Relaxed surfaces of ScNbN2 (P63/mmc)

Miller indices refer to the conventional cell with roughly a = 3.0 Å, c = 10.5 Å. A slab's termination, or an adsorbate's site, needn't be the most stable one. Unless it was free, the lattice is the bulk crystal's, which may come from another functional.

A (10-10) slab (16 N, 8 Nb and 8 Sc atoms), relaxed in PBEsol:
32
Lattice="3.0503 0 0 0 10.501 0 0 0 26.3473" pbc="T T F"
Nb 1.525 7.876 7.687
N 0 6.545 8.341
N 0 9.206 8.341
Sc 1.525 5.27 9.237
Sc 1.525 10.482 9.237
N 0 1.282 10.087
N 0 3.968 10.087
Nb 0 7.876 10.142
Nb 1.525 2.625 10.907
N 1.525 6.547 10.984
N 1.525 9.204 10.984
Sc 0 0.004 11.859
Sc 0 5.246 11.859
N 1.525 1.314 12.702
N 1.525 3.937 12.702
Nb 1.525 7.876 12.778
Nb 0 2.625 13.569
N 0 6.564 13.645
N 0 9.187 13.645
Sc 1.525 5.255 14.489
Sc 1.525 10.497 14.489
N 0 1.297 15.363
N 0 3.954 15.363
Nb 0 7.876 15.44
Nb 1.525 2.625 16.205
N 1.525 6.533 16.26
N 1.525 9.219 16.26
Sc 0 0.019 17.111
Sc 0 5.231 17.111
N 1.525 1.295 18.007
N 1.525 3.956 18.007
Nb 0 2.625 18.66

A (20-21) slab (32 N, 16 Nb and 16 Sc atoms), relaxed in PBEsol with the first 28 atoms held:
64
Lattice="3.0503 0 0 1.5252 21.1675 0 0 0 27.185" pbc="T T F"
N 1.525 18.994 11.382
Nb 1.525 7.045 11.654
Sc 3.05 14.969 11.763
Nb 3.05 1.726 11.872
N 1.525 10.944 12.144
N 3.05 5.624 12.362
Sc 3.05 20.178 12.418
N 1.525 13.565 12.474
N 3.05 8.246 12.692
Nb 1.525 17.464 12.964
Sc 1.525 4.22 13.073
Nb 3.05 12.144 13.182
N 3.05 0.195 13.454
Sc 1.525 9.43 13.728
N 3.05 16.043 13.673
N 3.05 2.816 13.784
N 3.05 18.665 14.003
Nb 3.05 6.715 14.275
Sc 1.525 14.639 14.384
Nb 1.525 1.396 14.493
N 3.05 10.614 14.765
N 1.525 5.295 14.983
Sc 1.525 19.849 15.039
N 3.05 13.235 15.095
N 1.525 7.916 15.313
Nb 3.05 17.134 15.585
Sc 3.05 3.891 15.694
Nb 1.525 11.815 15.803
N 3.05 8.714 7.735
Nb 1.525 18.1 7.946
Sc 1.525 9.959 8.446
N 3.05 16.693 8.424
N 3.05 19.342 8.762
Nb 3.05 7.437 9.136
Sc 1.525 15.305 9.16
N 3.05 11.236 9.526
N 1.525 5.948 9.67
Sc 1.525 20.493 9.823
N 3.05 13.91 9.856
N 1.525 8.592 10.112
Nb 3.05 17.788 10.37
Sc 3.05 4.599 10.457
Nb 1.525 12.465 10.506
N 1.525 0.498 10.858
N 1.525 16.362 11.039
Sc 3.05 9.774 11.116
N 1.525 3.166 11.191
N 3.05 21.024 16.085
N 1.525 15.704 16.264
N 1.525 2.504 16.423
Sc 3.05 9.091 16.431
N 1.525 18.357 16.603
Nb 1.525 6.279 16.79
Sc 3.05 14.31 16.973
Nb 3.05 1.074 17.091
N 1.525 10.309 17.416
N 3.05 5.005 17.624
Sc 3.05 19.532 17.634
N 1.525 12.948 17.737
Nb 3.05 11.549 18.225
Sc 1.525 3.581 18.305
N 1.525 20.69 18.702
N 3.05 2.169 19.035
Nb 1.525 0.765 19.513

A (10-11) slab (16 N, 8 Nb and 8 Sc atoms), relaxed in PBEsol with the first 15 atoms held:
32
Lattice="3.0503 0 0 1.5252 10.8282 0 0 0 26.1061" pbc="T T F"
Nb 3.05 0.827 10.971
Sc 3.05 8.895 11.184
Nb 1.525 6.134 11.397
N 3.05 4.638 11.929
N 1.525 9.945 12.356
Sc 1.525 3.158 12.465
N 3.05 7.2 12.574
N 3.05 1.679 13.001
Nb 1.525 0.183 13.532
Sc 1.525 8.25 13.746
Nb 3.05 5.49 13.959
N 1.525 3.994 14.491
N 3.05 9.3 14.918
Sc 3.05 2.514 15.027
N 1.525 6.556 15.136
N 3.05 8.279 7.718
Sc 1.525 9.431 8.577
Nb 3.05 6.833 8.942
N 1.525 5.29 9.293
N 3.05 10.55 9.824
Sc 3.05 3.849 9.914
N 1.525 7.855 10.051
N 1.525 2.347 10.469
N 1.525 1.055 15.583
Nb 1.525 10.384 16.071
Nb 1.525 4.761 16.401
Sc 3.05 7.594 16.381
N 3.05 3.4 17.074
N 1.525 8.69 17.503
Sc 1.525 1.908 17.578
N 3.05 0.433 18.142
Nb 3.05 9.819 18.45

A (10-13) slab (40 N, 20 Nb and 20 Sc atoms), relaxed in PBEsol:
80
Lattice="6.1007 0 0 1.5252 13.1559 0 0 0 25.4429" pbc="T T F"
Sc 1.525 13.12 7.584
N 4.576 10.692 8.148
N 1.526 11.058 8.153
N 3.051 4.185 8.356
N 6.098 4.202 8.438
Nb 1.487 2.671 8.489
Nb 4.613 2.671 8.489
Sc 1.529 5.829 8.509
Sc 4.571 5.838 8.504
N 3.02 7.422 8.531
N 6.13 7.42 8.525
Nb 1.526 8.991 8.794
Nb 4.576 8.952 8.807
N 1.492 0.55 8.898
N 4.608 0.549 8.898
Sc 3.104 11.569 9.445
Sc 6.048 11.568 9.445
N 3.034 9.459 10.224
N 6.117 9.458 10.222
Nb 3.05 1.009 10.398
Nb 6.1 1.031 10.45
N 1.522 2.632 10.539
N 4.579 2.632 10.538
Sc 3.051 4.218 10.62
Sc 6.1 4.231 10.65
N 1.528 5.77 10.659
N 4.573 5.772 10.657
Nb 3.044 7.337 10.799
Nb 6.107 7.337 10.799
N 1.525 12.086 11.042
N 4.576 12.081 11.036
Sc 1.525 10.013 11.672
Sc 4.575 9.987 11.67
N 1.524 7.859 12.293
N 4.577 7.855 12.291
Nb 3.05 12.607 12.542
Nb 6.101 12.605 12.542
N 3.05 1.026 12.619
N 6.101 1.022 12.652
Sc 1.525 2.6 12.721
Sc 4.576 2.6 12.721
N 3.05 4.177 12.791
N 6.101 4.173 12.824
Nb 1.526 5.748 12.901
Nb 4.575 5.75 12.9
N 3.052 10.496 13.15
N 6.099 10.501 13.152
Sc 3.05 8.342 13.771
Sc 6.101 8.368 13.772
N 3.051 6.269 14.401
N 6.101 6.274 14.407
Nb 1.531 11.018 14.644
Nb 4.57 11.018 14.644
Sc 3.051 0.968 14.793
Sc 6.1 0.981 14.823
N 3.048 12.585 14.784
N 6.104 12.583 14.786
N 1.528 2.567 14.904
N 4.572 2.568 14.905
Nb 3.051 4.168 14.993
Nb 6.101 4.19 15.045
N 1.541 8.896 15.219
N 4.559 8.897 15.221
Sc 1.472 6.786 15.998
Sc 4.628 6.787 15.998
N 1.558 4.65 16.545
N 4.543 4.65 16.545
Nb 3.05 9.364 16.649
Nb 6.1 9.403 16.636
N 1.555 10.934 16.912
N 4.546 10.936 16.918
Sc 3.046 12.526 16.934
Sc 6.105 12.517 16.938
N 3.053 0.997 17.005
Nb 1.564 2.528 16.954
Nb 4.538 2.529 16.954
N 6.1 1.014 17.087
N 3.05 7.297 17.29
N 6.1 7.663 17.295
Sc 3.051 5.235 17.859
